Relaxed structures from a DFT study of these cases:
- a Si vacancy with added 2 H near the interface of HfO2/SiO2 on Si0.75Ge0.25(001) strained to Si
- a Si vacancy near the interface of HfO2/SiO2 on Si0.75Ge0.25(001) strained to Si

They can include metastable forms and reference structures, such as a clean host or a free molecule. Learned potentials proposed many of the starting structures, and made any amorphous part.

A periodic cell (Ge22H6Hf33O130Si99, charge -2, net moment 1 μB), relaxed in HSE06:
290
Lattice="10.8885 0 0 0 10.8885 0 1.0626 -0.3853 38.1647" pbc="T T T"
O 2.829 2.759 0.082
O 8.3 8.132 0.131
Si 4.032 3.854 0.237
Si 9.464 9.264 0.215
Si 1.587 1.74 0.344
Si 1.986 7.063 0.304
Si 4.054 9.389 0.299
Si 7.192 6.984 0.416
Si 7.483 1.795 0.511
Si 9.118 3.559 0.511
Si 0.23 8.134 1.511
Si 8.498 0.041 1.648
Ge 2.814 0.053 1.564
Si 5.657 2.769 1.619
Si 3.052 5.503 1.643
Ge 5.572 8.178 1.647
Ge 8.285 5.386 1.748
Ge 0.052 2.746 1.776
Si 4.282 1.377 2.952
Ge 1.542 4.208 3.007
Si 9.794 6.788 2.973
Si 1.498 9.517 2.985
Ge 7.005 9.61 2.989
Si 6.891 4.084 3.142
Si 4.316 6.797 3.121
Si 9.749 1.283 3.186
Si 5.599 0.049 4.383
Ge 2.915 2.732 4.37
Si 8.322 2.705 4.429
Si 0.181 5.503 4.443
Si 2.893 8.196 4.375
Ge 8.388 8.152 4.365
Si 5.629 5.462 4.523
Si 0.239 10.836 4.486
Si 1.569 1.363 5.815
Si 6.961 1.365 5.772
Si 4.239 4.101 5.799
Si 9.706 4.091 5.777
Si 7.019 6.816 5.832
Si 1.544 6.853 5.76
Si 9.72 9.518 5.794
Si 4.264 9.557 5.762
Si 5.642 8.212 7.143
Si 2.953 0.042 7.177
Ge 8.342 0.002 7.165
Ge 5.593 2.716 7.162
Si 11.054 2.719 7.152
Ge 2.88 5.481 7.168
Si 8.386 5.457 7.183
Ge 11.051 8.145 7.186
Si 1.489 4.095 8.527
Si 4.294 6.859 8.514
Si 4.29 1.351 8.607
Si 9.705 1.386 8.562
Ge 7 4.094 8.569
Si 9.697 6.792 8.609
Si 6.974 9.532 8.574
Ge 1.549 9.572 8.558
Si 11.019 0.009 9.931
Si 2.893 2.783 9.857
Si 5.618 5.518 9.881
Si 5.715 0.043 9.975
Ge 8.252 2.608 10.034
Si 11.054 5.425 9.956
Ge 2.942 8.177 9.971
Si 8.341 8.188 9.952
Si 1.561 1.379 11.154
Si 4.203 4.222 11.208
Si 9.657 4.07 11.273
Si 1.512 6.809 11.327
Si 6.96 6.828 11.287
Si 4.355 9.576 11.29
Si 9.664 9.557 11.373
Si 6.789 1.403 11.573
H 5.066 3.323 12.015
Ge 11.052 2.655 12.546
Ge 3.01 0.15 12.565
Si 2.948 5.547 12.682
Ge 8.314 5.455 12.681
Si 11.067 8.183 12.693
Si 8.277 0.002 12.779
Ge 5.676 8.202 12.75
H 6.151 3.167 13.679
Ge 1.629 4.013 13.877
Si 1.659 9.579 13.853
Si 4.512 1.371 13.985
Si 9.765 1.293 14.056
Si 9.739 6.805 14.074
Si 4.24 6.885 14.17
Si 7.078 4.167 14.288
Ge 7.033 9.535 14.36
Si 2.761 2.394 15.175
Si 10.985 5.182 15.209
Si 0.573 0.163 15.278
Si 3.263 8.737 15.33
Si 8.794 2.971 15.353
Si 5.004 10.411 15.368
Si 5.866 5.797 15.48
Si 8.262 7.845 15.618
O 1.589 1.366 15.705
O 9.935 4.06 15.849
O 7.023 6.845 15.959
H 0.845 5.847 16.301
O 3.108 3.231 16.549
O 8.251 2.175 16.686
O 11.226 10.253 16.711
H 5.262 -0.127 16.799
O 2.486 8.624 16.819
O 5.118 5.431 16.891
O 8.949 8.066 17.113
Si 1.305 9.357 17.665
O 6.516 3.559 18.026
Si 2.625 3.333 18.075
Si 7.893 2.718 18.155
O 1.109 3.95 18.229
O 10.094 5.904 18.166
Si 5.33 4.631 18.258
Si 9.829 7.491 18.342
O 11.247 8.257 18.392
O 2.699 1.874 18.745
O 9.248 3.475 18.675
O 3.854 4.167 18.769
Si 10.547 4.473 18.789
O 1.992 10.237 18.849
O 7.462 1.524 19.138
O 5.945 5.535 19.461
Si 2.091 0.731 19.681
O 9.04 7.713 19.782
O 0.588 1.244 20.057
O 6.683 10.064 20.12
Si 7.549 0.536 20.393
O 10.753 4.707 20.372
O 9.143 0.24 20.574
O 2.94 0.57 21.044
Si 6.378 5.16 20.969
Si 10.399 1.011 21.202
O 7.824 4.523 21.269
Si 9.208 7.958 21.371
Hf 6.005 8.775 21.427
O 5.279 4.136 21.614
O 6.365 6.633 21.67
O 7.106 1.178 21.797
O 10.36 8.923 21.771
O 3.256 5.74 21.85
O 10.034 2.393 22.048
Hf 9.73 4.447 21.964
O 4.159 8.213 22.048
O 9.331 6.553 22.235
O 7.854 8.524 22.178
O 2.845 3.137 22.347
O 1.562 7.688 22.31
Si 3.89 4.348 22.372
O 11.025 0.257 22.495
Si 3.021 7.175 22.534
O 5.454 10.216 22.722
Hf 3.143 1.034 22.958
O 11.272 4.785 23.313
Hf 0.701 9.224 23.281
O 2.594 9.942 23.435
Hf 7.574 6.609 23.473
Hf 6.6 0.822 23.677
O 4.937 1.928 23.696
O 1.563 1.806 23.884
O 3.847 4.57 24.031
O 6.46 4.994 23.996
Hf 10.426 1.531 24.1
O 8.845 4.853 24.112
O 8.403 1.978 24.162
O 3.347 7.193 24.207
O 5.88 7.587 24.209
Hf 1.84 3.805 24.346
Hf 4.447 9.179 24.267
O 11.454 7.82 24.813
Hf 10.419 6.021 24.879
O 8.715 7.431 24.934
O 10.63 10.601 24.895
O 6.199 10.138 25.059
O 3.7 0.336 25.19
Hf 7.487 3.592 25.172
Hf 5.038 5.913 25.157
O 10.986 3.054 25.422
O 1.365 5.48 25.615
O 6.568 1.666 25.685
Hf 4.51 2.194 25.811
O 2.681 3.009 26.087
O 5.581 4.014 26.119
Hf 2.145 7.314 26.166
O 3.696 8.77 26.172
O 6.683 6.278 26.496
O 3.744 6.026 26.675
O 8.585 9.77 26.679
O 9.78 5.999 26.76
Hf 6.781 -0.237 26.913
Hf 8.286 7.588 26.928
Hf 10.507 10.417 26.942
O 1.438 0.766 27.02
O 1.265 9.115 27.026
Hf 3.019 10.481 27.041
O 7.979 3.754 27.068
O 9.915 1.448 27.208
Hf 0.922 2.704 27.315
O 4.705 0.88 27.491
O 6.496 8.816 27.725
Hf 6.495 4.914 28.049
O 1.924 6.896 28.225
O 9.964 7.94 28.168
O 7.253 1.137 28.347
O 10.37 3.912 28.362
Hf 8.857 2.496 28.53
O 2.211 3.794 28.492
O 4.878 3.709 28.66
Hf 3.37 5.463 28.652
O 8.016 6.17 28.7
Hf 9.947 5.86 28.886
O 5.206 6.403 29.008
O 2.76 9.712 29.018
O 10.609 10.324 29.03
Hf 0.825 8.51 29.124
Hf 5.572 1.881 29.329
O 0.908 1.865 29.524
Hf 5.756 8.333 29.543
O 7.279 3.462 29.56
O 5.388 10.481 29.808
O 3.71 1.503 30.04
O 11.045 6.94 30.265
O 9.253 1.868 30.425
Hf 2.345 2.97 30.357
O 2.879 5.111 30.541
O 7.366 8.214 30.532
Hf 10.879 0.482 30.734
Hf 3.589 10.361 30.666
O 9.526 4.637 30.918
O 0.901 9.353 31.039
O 4.396 8.479 31.052
O 5.839 2.488 31.393
Hf 7.91 3.231 31.543
O 1.937 0.839 31.756
O 1.052 3.679 31.823
Si 10.569 4.484 32.128
Si 7.704 8.404 32.095
O 3.499 3.381 32.217
O 7.061 4.916 32.239
Hf 11.152 7.859 32.291
O 9.867 0.091 32.432
O 2.384 7.207 32.419
O 9.162 7.844 32.352
O 7.456 9.947 32.481
Hf 2.502 5.18 32.612
Si 4.821 2.592 32.664
O 7.803 1.701 32.785
O 11.229 5.804 32.767
O 6.501 7.584 32.912
O 3.205 9.834 32.858
O 4.242 1.114 33.033
Si 8.401 0.244 33.082
Si 2.735 0.467 33.144
O 4.725 5.949 33.098
Hf 4.045 7.947 33.114
O 9.769 3.575 33.241
Si 6.372 5.934 33.247
O 5.418 3.301 34.005
O 11.171 8.706 34.088
O 1.91 0.776 34.458
O 2.438 5.196 34.573
O 8.255 0.06 34.703
O 7.181 5.835 34.658
Si 9.976 3.421 34.899
O 3.412 7.603 34.97
O 11.503 2.871 35.235
O 8.786 2.486 35.421
O 9.618 4.895 35.437
O 9.254 7.448 35.398
O 3.476 2.517 35.482
Si 5.1 2.778 35.535
Si 10.747 8.125 35.524
Si 1.947 1.939 35.598
Si 8.476 6.048 35.628
Si 2.438 6.443 35.598
Si 7.797 1.227 35.721
O 6.187 1.553 35.655
O 11.818 6.968 35.865
O 5.428 3.764 36.788
O 10.802 9.188 36.777
O 1.859 1.239 37.048
O 2.835 5.872 37.066
O 7.853 5.982 37.118
O 8.107 0.766 37.222
H 10.663 3.595 37.347
H 5.766 9.576 37.255
O 4.001 7.912 37.98

A periodic cell (Ge22H6Hf33O130Si99, charge -2), relaxed in HSE06:
290
Lattice="10.8885 0 0 0 10.8885 0 1.0626 -0.3853 38.1647" pbc="T T T"
O 2.842 2.758 0.054
O 8.315 8.129 0.106
Si 4.043 3.854 0.236
Si 9.475 9.265 0.216
Si 1.601 1.741 0.342
Si 1.999 7.066 0.307
Si 4.066 9.387 0.291
Si 7.205 6.986 0.415
Si 7.497 1.797 0.51
Si 9.131 3.56 0.503
Si 0.243 8.138 1.51
Si 8.51 0.042 1.646
Ge 2.829 0.053 1.558
Si 5.67 2.77 1.613
Si 3.065 5.504 1.641
Ge 5.586 8.183 1.642
Ge 8.301 5.389 1.742
Ge 0.066 2.752 1.77
Si 4.299 1.377 2.947
Ge 1.556 4.21 3.006
Si 9.809 6.789 2.97
Si 1.514 9.521 2.982
Ge 7.019 9.611 2.988
Si 6.906 4.085 3.136
Si 4.332 6.8 3.116
Si 9.765 1.286 3.18
Si 5.615 0.05 4.383
Ge 2.936 2.735 4.363
Si 8.337 2.708 4.424
Si 0.198 5.508 4.441
Si 2.91 8.199 4.372
Ge 8.405 8.154 4.362
Si 5.646 5.466 4.517
Si 0.257 10.841 4.48
Si 1.594 1.367 5.805
Si 6.977 1.371 5.77
Si 4.255 4.109 5.796
Si 9.722 4.094 5.772
Si 7.035 6.819 5.827
Si 1.56 6.859 5.759
Si 9.737 9.524 5.788
Si 4.28 9.558 5.763
Si 11.083 2.725 7.136
Si 5.66 8.21 7.143
Si 2.973 0.049 7.175
Ge 8.362 0.006 7.16
Ge 5.607 2.723 7.16
Ge 2.899 5.491 7.168
Si 8.4 5.461 7.178
Ge 11.068 8.153 7.183
Si 9.746 1.391 8.539
Si 1.508 4.103 8.523
Si 4.315 6.859 8.525
Si 4.311 1.354 8.608
Ge 7.021 4.093 8.567
Si 9.711 6.799 8.602
Si 6.986 9.541 8.567
Ge 1.572 9.576 8.556
Si 11.039 0.012 9.926
Si 2.908 2.789 9.854
Si 5.633 5.504 9.893
Si 8.354 8.197 9.942
Si 5.762 0.073 9.975
Ge 8.29 2.594 10.002
Si 11.072 5.439 9.95
Ge 2.97 8.196 9.978
Si 1.574 1.389 11.155
Si 4.198 4.225 11.227
Si 9.667 4.079 11.25
Si 1.517 6.836 11.323
Si 6.968 6.841 11.278
Si 4.381 9.616 11.286
Si 9.667 9.572 11.37
Si 6.789 1.492 11.556
H 4.999 3.321 12.088
Ge 11.051 2.666 12.536
Ge 3.041 0.189 12.576
Si 8.258 0.033 12.731
Ge 8.323 5.465 12.663
Si 2.934 5.562 12.674
Ge 5.677 8.214 12.74
Si 11.071 8.21 12.69
H 6.129 3.16 13.683
Si 1.667 9.616 13.843
Ge 1.623 4.02 13.876
Si 9.744 1.302 14.033
Si 4.49 1.424 14.046
Si 9.736 6.824 14.065
Si 4.232 6.897 14.156
Si 7.071 4.176 14.253
Ge 7.022 9.568 14.338
Si 2.715 2.386 15.195
Si 10.974 5.195 15.197
Si 0.547 0.184 15.265
Si 8.784 2.991 15.328
Si 3.259 8.748 15.316
Si 4.992 10.427 15.375
Si 5.867 5.808 15.453
Si 8.245 7.871 15.596
O 1.506 1.412 15.76
O 9.92 4.076 15.851
O 7.012 6.863 15.949
H 0.826 5.854 16.3
O 3.08 3.258 16.553
O 8.229 2.206 16.672
O 11.19 10.239 16.685
H 5.27 -0.166 16.818
O 2.467 8.619 16.806
O 5.13 5.424 16.874
O 8.921 8.09 17.11
Si 1.282 9.356 17.629
Si 7.882 2.727 18.142
Si 2.605 3.367 18.07
O 6.489 3.545 18.078
O 1.089 3.978 18.238
Si 5.314 4.643 18.247
O 10.058 5.926 18.173
Si 9.806 7.517 18.327
O 11.229 8.271 18.393
O 9.228 3.49 18.684
O 2.678 1.913 18.759
O 3.834 4.201 18.772
Si 10.523 4.495 18.773
O 1.969 10.254 18.81
O 7.494 1.51 19.124
O 5.931 5.559 19.452
Si 2.055 0.742 19.636
O 9.029 7.743 19.788
O 11.438 1.243 20.031
O 6.665 10.081 20.134
Si 7.53 0.555 20.395
O 10.733 4.726 20.365
O 9.112 0.238 20.645
O 2.902 0.567 21.012
Si 6.362 5.172 20.951
Si 10.392 1.017 21.202
O 7.806 4.541 21.278
Si 9.193 7.972 21.372
Hf 5.993 8.778 21.417
O 5.264 4.146 21.602
O 6.342 6.64 21.67
O 7.05 1.218 21.786
O 3.237 5.76 21.831
O 10.328 8.942 21.815
Hf 9.717 4.458 21.944
O 10.035 2.401 22.056
O 4.152 8.228 22.069
O 9.321 6.563 22.236
O 7.831 8.526 22.184
O 2.827 3.151 22.328
Si 3.871 4.365 22.345
O 1.552 7.709 22.311
O 11.064 0.278 22.487
Si 3.008 7.186 22.533
O 5.433 10.23 22.723
Hf 3.108 1.033 22.899
O 11.263 4.796 23.306
Hf 0.695 9.238 23.29
O 2.598 9.96 23.445
Hf 7.563 6.605 23.461
Hf 6.566 0.838 23.66
O 4.869 1.912 23.717
O 1.579 1.818 23.885
O 3.828 4.589 24.005
O 6.455 4.987 23.99
Hf 10.429 1.543 24.09
O 8.84 4.855 24.114
O 8.397 1.97 24.16
O 3.334 7.198 24.207
O 5.871 7.582 24.219
Hf 1.831 3.826 24.328
Hf 4.447 9.177 24.267
O 11.45 7.828 24.82
Hf 10.409 6.031 24.869
O 8.706 7.428 24.931
O 10.631 10.612 24.888
O 6.212 10.143 25.045
Hf 5.031 5.903 25.148
O 3.706 0.32 25.242
Hf 7.493 3.596 25.168
O 10.993 3.054 25.415
O 1.359 5.48 25.608
O 6.558 1.667 25.673
Hf 4.522 2.173 25.848
O 2.703 3.002 26.049
O 5.575 3.994 26.1
Hf 2.146 7.308 26.161
O 3.699 8.762 26.177
O 6.684 6.26 26.494
O 3.74 6.013 26.665
O 8.602 9.758 26.672
O 9.776 5.994 26.753
Hf 6.82 -0.248 26.898
Hf 8.291 7.568 26.926
Hf 10.522 10.42 26.939
O 1.452 0.762 27.016
O 1.275 9.113 27.029
O 7.977 3.744 27.066
Hf 3.017 10.459 27.064
O 9.924 1.445 27.203
Hf 0.931 2.7 27.31
O 4.686 0.898 27.507
O 6.49 8.825 27.714
Hf 6.502 4.907 28.052
O 1.934 6.894 28.221
O 9.966 7.926 28.171
O 7.254 1.134 28.332
O 10.38 3.906 28.35
Hf 8.867 2.491 28.534
O 2.231 3.779 28.473
O 4.898 3.682 28.639
Hf 3.372 5.46 28.649
O 8.019 6.162 28.699
Hf 9.951 5.851 28.894
O 5.208 6.395 29.001
O 2.768 9.706 29.034
O 10.615 10.319 29.022
Hf 0.823 8.5 29.13
Hf 5.587 1.873 29.355
O 0.914 1.86 29.512
Hf 5.758 8.331 29.542
O 7.292 3.454 29.563
O 5.401 10.485 29.81
O 3.72 1.502 30.047
O 11.058 6.924 30.259
O 9.263 1.86 30.419
Hf 2.349 2.964 30.355
O 2.884 5.096 30.529
O 7.37 8.209 30.522
Hf 10.886 0.474 30.735
Hf 3.605 10.362 30.681
O 9.538 4.636 30.902
O 4.409 8.478 31.048
O 0.889 9.345 31.037
O 5.845 2.488 31.395
Hf 7.923 3.23 31.555
O 1.938 0.83 31.75
O 1.056 3.671 31.815
Si 10.575 4.48 32.12
Si 7.709 8.394 32.088
O 3.503 3.375 32.212
O 7.066 4.914 32.23
O 9.167 7.829 32.336
Hf 11.157 7.853 32.304
O 9.873 0.088 32.426
O 2.393 7.2 32.409
O 7.466 9.937 32.471
Hf 2.51 5.173 32.617
Si 4.823 2.586 32.667
O 7.805 1.688 32.771
O 11.237 5.796 32.762
O 6.504 7.578 32.902
O 3.204 9.826 32.85
O 4.244 1.101 33.011
Si 8.406 0.235 33.081
Si 2.734 0.461 33.143
O 4.73 5.942 33.091
Hf 4.05 7.939 33.121
O 9.761 3.572 33.222
Si 6.377 5.928 33.245
O 5.424 3.294 34
O 11.171 8.708 34.084
O 1.911 0.771 34.453
O 2.445 5.195 34.569
O 8.255 0.054 34.697
O 7.185 5.832 34.651
Si 9.977 3.416 34.891
O 3.413 7.598 34.963
O 11.506 2.867 35.209
O 8.784 2.481 35.396
O 9.622 4.894 35.414
O 9.257 7.447 35.38
O 3.48 2.514 35.458
Si 5.104 2.774 35.537
Si 10.747 8.126 35.526
O 6.189 1.546 35.644
Si 1.95 1.938 35.595
Si 8.481 6.047 35.627
Si 2.439 6.438 35.603
Si 7.8 1.222 35.721
O 11.817 6.962 35.844
O 5.438 3.765 36.778
O 10.813 9.189 36.769
O 1.865 1.242 37.041
O 2.836 5.872 37.064
O 7.863 5.98 37.113
O 8.12 0.768 37.216
H 5.774 9.572 37.241
H 10.664 3.587 37.329
O 4.015 7.908 37.962

A periodic cell (Ge22H6Hf33O130Si99, charge -2), relaxed in HSE06:
290
Lattice="10.8885 0 0 0 10.8885 0 1.0626 -0.3853 38.1647" pbc="T T T"
O 2.843 2.754 0.054
O 8.317 8.128 0.11
Si 4.042 3.852 0.242
Si 9.476 9.266 0.223
Si 1.601 1.74 0.347
Si 2 7.066 0.315
Si 4.068 9.385 0.297
Si 7.207 6.986 0.423
Si 7.496 1.797 0.517
Si 9.132 3.559 0.509
Si 0.245 8.138 1.517
Ge 2.831 0.051 1.563
Si 5.67 2.77 1.619
Si 3.065 5.502 1.647
Ge 5.587 8.181 1.65
Si 8.51 0.043 1.651
Ge 8.304 5.389 1.748
Ge 0.069 2.752 1.776
Si 4.299 1.375 2.953
Ge 1.558 4.209 3.015
Si 9.813 6.788 2.978
Si 1.518 9.519 2.989
Ge 7.02 9.61 2.994
Si 6.909 4.083 3.139
Si 4.334 6.796 3.124
Si 9.767 1.285 3.185
Si 5.616 0.047 4.389
Ge 2.939 2.735 4.372
Si 8.339 2.708 4.428
Si 2.913 8.196 4.381
Ge 8.407 8.154 4.367
Si 0.2 5.506 4.452
Si 5.649 5.46 4.522
Si 0.261 10.842 4.485
Si 1.592 1.369 5.814
Si 6.979 1.37 5.772
Si 4.262 4.103 5.806
Si 9.722 4.092 5.781
Si 7.036 6.818 5.828
Si 1.569 6.852 5.771
Si 9.744 9.521 5.791
Si 4.284 9.555 5.772
Si 0.203 2.735 7.149
Si 5.655 8.193 7.149
Ge 8.365 0.005 7.158
Si 2.978 0.055 7.179
Ge 5.617 2.718 7.173
Ge 2.907 5.483 7.181
Si 8.397 5.462 7.181
Ge 11.072 8.149 7.189
Si 9.746 1.39 8.54
Si 1.538 4.084 8.546
Si 4.34 6.821 8.547
Si 4.297 1.367 8.619
Ge 7.002 4.122 8.579
Si 9.715 6.792 8.606
Si 6.99 9.53 8.553
Ge 1.579 9.576 8.556
Si 11.048 0.016 9.926
Si 5.764 0.067 9.949
Si 2.989 2.854 9.914
Si 11.096 5.44 9.945
Si 8.348 8.187 9.94
Ge 8.304 2.632 9.985
Si 5.564 5.422 9.969
Ge 2.976 8.175 9.96
Si 1.592 1.419 11.121
Si 9.692 4.088 11.254
Si 1.552 6.813 11.33
Si 6.958 6.811 11.256
Si 4.413 9.576 11.26
Si 4.44 3.967 11.435
Si 9.675 9.562 11.359
Si 6.808 1.5 11.496
Ge 3.001 0.11 12.498
Ge 11.063 2.655 12.536
Si 3.03 5.489 12.572
Si 8.263 0.043 12.7
Ge 8.365 5.505 12.656
Ge 5.68 8.178 12.74
Si 11.087 8.199 12.676
H 6.229 3.362 13.422
H 5.374 1.914 13.609
Ge 1.612 4.085 13.825
Si 1.663 9.599 13.855
Si 9.736 1.3 14.023
Si 4.213 6.849 14.132
Si 9.752 6.852 14.077
Si 4.241 1.186 14.223
Si 7.109 4.227 14.24
Ge 7.04 9.554 14.304
Si 2.614 2.495 15.221
Si 10.972 5.211 15.198
Si 0.532 0.185 15.258
Si 8.786 2.993 15.32
Si 3.234 8.675 15.324
Si 5.866 5.821 15.45
Si 5.028 10.264 15.47
Si 8.247 7.881 15.603
O 1.484 1.428 15.746
O 9.926 4.077 15.838
O 7.005 6.883 15.954
H 0.835 5.838 16.311
O 3.033 3.316 16.575
O 8.221 2.223 16.669
O 11.197 10.245 16.682
O 2.436 8.577 16.811
O 5.14 5.42 16.874
H 5.271 10.602 16.906
O 8.91 8.111 17.12
Si 1.276 9.355 17.636
Si 7.88 2.733 18.146
Si 2.591 3.399 18.108
O 6.478 3.54 18.093
O 10.046 5.946 18.176
O 1.078 4.003 18.276
Si 5.319 4.654 18.257
Si 9.789 7.535 18.342
O 11.209 8.297 18.416
O 9.22 3.507 18.685
O 2.671 1.93 18.762
O 3.835 4.221 18.787
Si 10.505 4.52 18.794
O 1.988 10.267 18.791
O 7.505 1.506 19.118
O 5.939 5.572 19.456
Si 2.058 0.747 19.637
O 9.011 7.755 19.799
O 11.435 1.232 20.028
O 6.661 10.086 20.136
Si 7.53 0.558 20.399
O 10.709 4.756 20.382
O 9.11 0.239 20.651
O 2.904 0.572 21.01
Si 6.362 5.182 20.959
Si 10.392 1.018 21.206
O 7.801 4.54 21.282
Si 9.184 7.981 21.385
Hf 5.989 8.787 21.427
O 5.259 4.158 21.602
O 6.345 6.65 21.676
O 7.047 1.225 21.785
O 3.231 5.766 21.836
O 10.325 8.946 21.819
Hf 9.705 4.461 21.965
O 10.039 2.406 22.053
O 4.148 8.233 22.066
O 9.309 6.571 22.244
O 7.826 8.541 22.198
O 2.826 3.155 22.327
Si 3.867 4.372 22.349
O 1.549 7.716 22.315
O 11.064 0.283 22.49
Si 3.006 7.194 22.538
O 5.425 10.24 22.727
Hf 3.11 1.038 22.903
O 11.259 4.801 23.315
Hf 0.693 9.243 23.296
O 2.595 9.966 23.446
Hf 7.559 6.619 23.476
Hf 6.567 0.845 23.664
O 4.869 1.92 23.719
O 1.579 1.823 23.887
O 3.825 4.595 24.008
O 6.452 4.996 23.993
Hf 10.429 1.548 24.096
O 8.837 4.863 24.12
O 8.397 1.981 24.158
O 3.332 7.206 24.211
O 5.867 7.593 24.225
Hf 1.829 3.83 24.335
Hf 4.442 9.188 24.277
O 11.449 7.833 24.826
Hf 10.408 6.037 24.88
O 8.706 7.437 24.94
O 10.63 10.618 24.892
O 6.212 10.15 25.047
O 3.707 0.322 25.244
Hf 7.487 3.602 25.173
Hf 5.027 5.909 25.154
O 10.992 3.056 25.42
O 1.357 5.485 25.615
O 6.558 1.674 25.674
Hf 4.518 2.178 25.85
O 2.7 3.008 26.055
O 5.571 4 26.102
Hf 2.144 7.314 26.17
O 3.698 8.767 26.184
O 6.684 6.264 26.495
O 3.738 6.018 26.67
O 8.601 9.765 26.678
O 9.775 5.999 26.762
Hf 6.815 -0.243 26.903
Hf 8.289 7.576 26.936
Hf 10.521 10.425 26.946
O 1.452 0.767 27.02
O 1.273 9.118 27.035
O 7.975 3.749 27.07
Hf 3.017 10.464 27.072
O 9.924 1.451 27.208
Hf 0.93 2.705 27.318
O 4.689 0.904 27.509
O 6.494 8.826 27.719
Hf 6.501 4.913 28.057
O 1.935 6.9 28.228
O 9.964 7.932 28.179
O 7.254 1.139 28.334
O 10.378 3.911 28.355
Hf 8.865 2.496 28.539
O 2.23 3.784 28.479
O 4.896 3.691 28.645
Hf 3.372 5.465 28.656
O 8.016 6.168 28.705
Hf 9.949 5.854 28.902
O 5.208 6.401 29.004
O 2.765 9.713 29.041
O 10.614 10.324 29.026
Hf 0.821 8.505 29.137
Hf 5.587 1.88 29.357
O 0.913 1.865 29.516
Hf 5.759 8.336 29.548
O 7.291 3.46 29.567
O 5.402 10.49 29.811
O 3.72 1.507 30.048
O 11.058 6.927 30.264
O 9.262 1.866 30.423
Hf 2.348 2.968 30.361
O 2.883 5.1 30.535
O 7.37 8.212 30.528
Hf 10.886 0.479 30.741
Hf 3.607 10.368 30.687
O 9.537 4.641 30.907
O 0.884 9.349 31.044
O 4.409 8.483 31.053
O 5.844 2.493 31.398
Hf 7.921 3.234 31.561
O 1.938 0.835 31.753
O 1.054 3.675 31.82
Si 10.574 4.484 32.125
Si 7.709 8.398 32.095
O 3.502 3.378 32.217
O 7.065 4.918 32.235
O 9.167 7.832 32.341
Hf 11.157 7.857 32.312
O 9.871 0.093 32.431
O 2.393 7.204 32.414
O 7.466 9.941 32.475
Hf 2.509 5.177 32.624
Si 4.822 2.59 32.671
O 7.803 1.691 32.774
O 11.236 5.8 32.768
O 6.503 7.582 32.908
O 3.202 9.83 32.853
O 4.243 1.102 33.01
Si 8.405 0.239 33.087
Si 2.733 0.464 33.147
O 4.729 5.946 33.096
Hf 4.049 7.943 33.128
O 9.759 3.575 33.226
Si 6.377 5.932 33.252
O 5.424 3.295 34.005
O 11.17 8.712 34.09
O 1.91 0.773 34.456
O 2.446 5.198 34.574
O 8.254 0.057 34.702
O 7.185 5.835 34.657
Si 9.976 3.418 34.897
O 3.413 7.6 34.968
O 11.506 2.87 35.212
O 8.782 2.483 35.4
O 9.621 4.897 35.418
O 9.256 7.449 35.385
O 3.479 2.516 35.46
Si 5.104 2.775 35.544
Si 10.746 8.129 35.533
O 6.189 1.547 35.648
Si 1.95 1.94 35.6
Si 8.481 6.05 35.633
Si 2.438 6.441 35.611
Si 7.799 1.224 35.727
O 11.816 6.964 35.847
O 5.437 3.766 36.783
O 10.815 9.19 36.776
O 1.864 1.242 37.045
O 2.834 5.873 37.07
O 7.863 5.981 37.119
O 8.12 0.769 37.221
H 5.778 9.569 37.247
H 10.663 3.583 37.334
O 4.018 7.906 37.967
